Relaxed structures: P-3m1 La2O2S(0001) on Pnma YCuS2(001)

4 cells of La2O2S(0001) on 1 of YCuS2(001), with [11-20] along [010]; the film is strained by −2.8% and −4.3% in the plane and +3.2% along its normal. The learned potential PET-MAD placed the film on the substrate, for up to three pairs of terminations. DFT then relaxed up to 6 Å on each side of the interface, with the rest of the substrate held and the rest of the film rigid, and the same atoms of each slab alone.

The interface (12 Cu, 24 La, 24 O, 36 S and 12 Y atoms), relaxed in r2SCAN+rVV10:
108
Lattice="3.9301 0 0 0 13.3977 0 0 0 56" pbc="T T F"
Cu 2.939 6.168 7.355
S 2.943 3.986 7.652
S 0.977 7.311 7.744
Y 0.978 4.747 9.165
Y 2.943 8.264 9.427
Cu 0.983 0.521 10.493
S 0.977 9.412 10.788
S 0.981 2.71 10.936
S 2.945 6.092 10.885
S 2.948 12.848 10.868
Cu 0.977 7.266 11.679
Y 0.982 11.582 12.412
Y 2.946 1.8 12.5
Cu 2.948 6.092 13.224
S 2.948 10.664 13.944
S 0.983 0.514 13.997
S 0.983 7.213 14.023
S 2.948 3.965 14.076
Cu 2.948 12.78 14.801
Y 2.948 8.492 15.539
Y 0.983 4.905 15.595
Cu 0.983 0.618 16.333
S 2.948 6.185 17.112
S 0.983 9.433 17.058
S 2.948 12.884 17.137
S 0.983 2.734 17.19
Cu 0.983 7.317 17.916
Y 2.948 1.793 18.71
Y 0.983 11.604 18.654
Cu 2.948 6.081 19.448
S 0.983 0.514 20.226
S 2.948 10.664 20.173
S 2.948 3.965 20.305
S 0.983 7.213 20.252
Cu 2.946 12.791 21.005
Y 0.983 4.892 21.833
Y 2.947 8.501 21.767
Cu 0.975 0.567 22.555
S 0.982 9.42 23.311
S 2.943 12.78 23.331
S 2.947 6.159 23.403
S 0.978 2.703 23.461
Cu 0.982 7.22 23.754
Y 2.943 1.539 24.819
Y 0.978 11.507 25.057
S 0.978 0.566 26.442
S 2.943 10.641 26.532
Cu 2.942 12.847 27.115
O 0.975 2.937 29.092
O 2.94 6.232 29.076
O 2.941 12.986 29.088
O 0.976 9.541 29.192
La 0.975 0.71 29.737
La 2.94 4.029 29.746
La 0.975 7.332 29.729
La 2.941 10.647 29.685
S 2.94 1.776 31.716
S 0.975 5.112 31.734
S 2.94 8.452 31.727
S 0.975 11.831 31.698
La 0.975 2.881 33.724
La 2.94 6.235 33.718
La 0.975 9.581 33.704
La 2.94 12.923 33.708
O 0.975 0.633 34.39
O 2.94 3.983 34.39
O 0.975 7.332 34.39
O 2.94 10.682 34.39
O 0.973 2.886 36.206
O 2.938 6.235 36.206
O 0.973 9.584 36.206
O 2.938 12.934 36.206
La 0.974 0.642 36.88
La 2.939 3.991 36.88
La 0.974 7.341 36.88
La 2.939 10.69 36.88
S 2.94 1.758 38.875
S 0.975 5.108 38.875
S 2.94 8.457 38.875
S 0.975 11.807 38.875
La 0.975 2.877 40.871
La 2.94 6.227 40.871
La 0.975 9.576 40.871
La 2.94 12.926 40.871
O 0.975 0.633 41.546
O 2.94 3.983 41.546
O 0.975 7.332 41.546
O 2.94 10.682 41.546
O 0.973 2.886 43.362
O 2.938 6.235 43.362
O 0.973 9.584 43.362
O 2.938 12.934 43.362
La 0.97 0.641 44.033
La 2.935 3.99 44.033
La 0.97 7.34 44.033
La 2.935 10.689 44.033
S 2.937 1.75 46.033
S 0.972 5.099 46.033
S 2.937 8.449 46.033
S 0.972 11.798 46.033
La 0.974 2.868 48.042
La 2.938 6.218 48.042
La 0.974 9.567 48.042
La 2.938 12.916 48.042
O 0.975 0.627 48.676
O 2.94 3.976 48.676
O 0.975 7.325 48.676
O 2.94 10.675 48.676

The strained slab of P-3m1 La2O2S(0001) alone (24 La, 24 O and 12 S atoms), relaxed in r2SCAN+rVV10:
60
Lattice="3.9301 0 0 0 13.3977 0 0 0 33.6" pbc="T T F"
O 0.972 2.895 7.01
O 2.938 6.245 7.009
O 0.972 9.594 7.009
O 2.937 12.943 7.009
La 0.972 0.653 7.647
La 2.937 4.003 7.647
La 0.971 7.352 7.646
La 2.936 10.701 7.647
S 2.937 1.766 9.641
S 0.972 5.116 9.641
S 2.937 8.466 9.64
S 0.972 11.815 9.64
La 0.971 2.879 11.636
La 2.936 6.229 11.636
La 0.971 9.578 11.636
La 2.936 12.927 11.636
O 0.972 0.632 12.314
O 2.937 3.982 12.314
O 0.972 7.331 12.314
O 2.937 10.681 12.314
O 0.97 2.884 14.13
O 2.935 6.234 14.13
O 0.97 9.583 14.13
O 2.935 12.933 14.13
La 0.971 0.641 14.804
La 2.936 3.99 14.804
La 0.971 7.34 14.804
La 2.936 10.689 14.804
S 2.937 1.757 16.799
S 0.972 5.107 16.799
S 2.937 8.456 16.799
S 0.972 11.806 16.799
La 0.972 2.876 18.795
La 2.937 6.226 18.795
La 0.972 9.575 18.795
La 2.937 12.924 18.795
O 0.972 0.632 19.47
O 2.937 3.982 19.47
O 0.972 7.331 19.47
O 2.937 10.681 19.47
O 0.97 2.884 21.286
O 2.935 6.234 21.286
O 0.97 9.583 21.286
O 2.935 12.933 21.286
La 0.967 0.64 21.957
La 2.932 3.989 21.957
La 0.967 7.338 21.957
La 2.932 10.688 21.957
S 2.934 1.749 23.957
S 0.969 5.098 23.957
S 2.934 8.447 23.957
S 0.969 11.797 23.957
La 0.97 2.867 25.966
La 2.935 6.216 25.966
La 0.97 9.566 25.966
La 2.935 12.915 25.966
O 0.972 0.625 26.6
O 2.937 3.975 26.6
O 0.972 7.324 26.6
O 2.937 10.674 26.6
